Relaxed structures: P4/nmm SnO(001) on I4/mmm Sr2ZnN2(001)

1 cell of SnO(001) on 1 of Sr2ZnN2(001), with [010] along [010]; the film is strained by +1.2% and +1.2% in the plane and −0.1% along its normal. The learned potential PET-MAD placed the film on the substrate, for up to three pairs of terminations. DFT then relaxed up to 6 Å on each side of the interface, with the rest of the substrate held and the rest of the film rigid, and the same atoms of each slab alone.

The interface (8 N, 10 O, 10 Sn, 8 Sr and 4 Zn atoms), relaxed in r2SCAN+rVV10:
40
Lattice="3.8412 0 0 0 3.8412 0 0 0 64" pbc="T T F"
Sr 0.005 0.002 7.773
N 1.924 1.92 8.063
Zn 1.922 1.922 9.883
N 1.92 1.92 11.707
Sr 3.837 0 11.889
Sr 1.921 1.921 14.233
N 0 0 14.429
Zn 0 0 16.256
N 0 0 18.082
Sr 1.921 1.921 18.278
Sr 0 0 20.625
N 1.921 1.921 20.821
Zn 1.921 1.921 22.647
N 1.921 1.921 24.474
Sr 0 0 24.67
Sr 1.922 1.917 27.021
N 0.002 3.838 27.196
Zn 0.005 3.83 29.022
N 0.01 3.819 30.834
Sr 1.929 1.901 31.141
Sn 1.942 1.879 34.729
O 0.022 1.88 35.828
O 1.942 3.8 35.829
Sn 0.021 3.801 37.003
Sn 1.946 1.878 39.427
O 0.025 1.879 40.566
O 1.946 3.797 40.566
Sn 0.025 3.799 41.705
Sn 1.946 1.878 44.193
O 0.025 1.879 45.332
O 1.946 3.797 45.331
Sn 0.025 3.799 46.47
Sn 1.946 1.878 48.958
O 0.025 1.879 50.097
O 1.946 3.797 50.097
Sn 0.025 3.799 51.236
Sn 1.942 1.882 53.82
O 0.021 1.882 54.967
O 1.939 3.802 54.956
Sn 0.021 3.802 56.108

The strained slab of P4/nmm SnO(001) alone (10 O and 10 Sn atoms), relaxed in r2SCAN+rVV10:
20
Lattice="3.8412 0 0 0 3.8412 0 0 0 34.56" pbc="T T F"
Sn 1.956 1.866 6.6
O 0.035 1.87 7.743
O 1.954 3.786 7.743
Sn 0.034 3.79 8.88
Sn 1.955 1.869 11.369
O 0.034 1.87 12.508
O 1.955 3.788 12.507
Sn 0.034 3.79 13.646
Sn 1.955 1.869 16.134
O 0.034 1.87 17.273
O 1.955 3.788 17.273
Sn 0.034 3.79 18.412
Sn 1.955 1.869 20.899
O 0.034 1.87 22.038
O 1.955 3.788 22.038
Sn 0.034 3.79 23.177
Sn 1.952 1.873 25.761
O 0.03 1.873 26.908
O 1.949 3.793 26.898
Sn 0.03 3.793 28.049
